Relaxed crystal structures

MnPd4Au4 (I4/mmm), relaxed in r2SCAN:
{"group": "I4/mmm", "cell": {"a": 8.527, "c": 3.969}, "sites": [["Mn", "2a", 0, 0, 0], ["Pd", "8h", 0.3365, 0.3365, 0], ["Au", "8i", 0.3268, 0, 0]]}
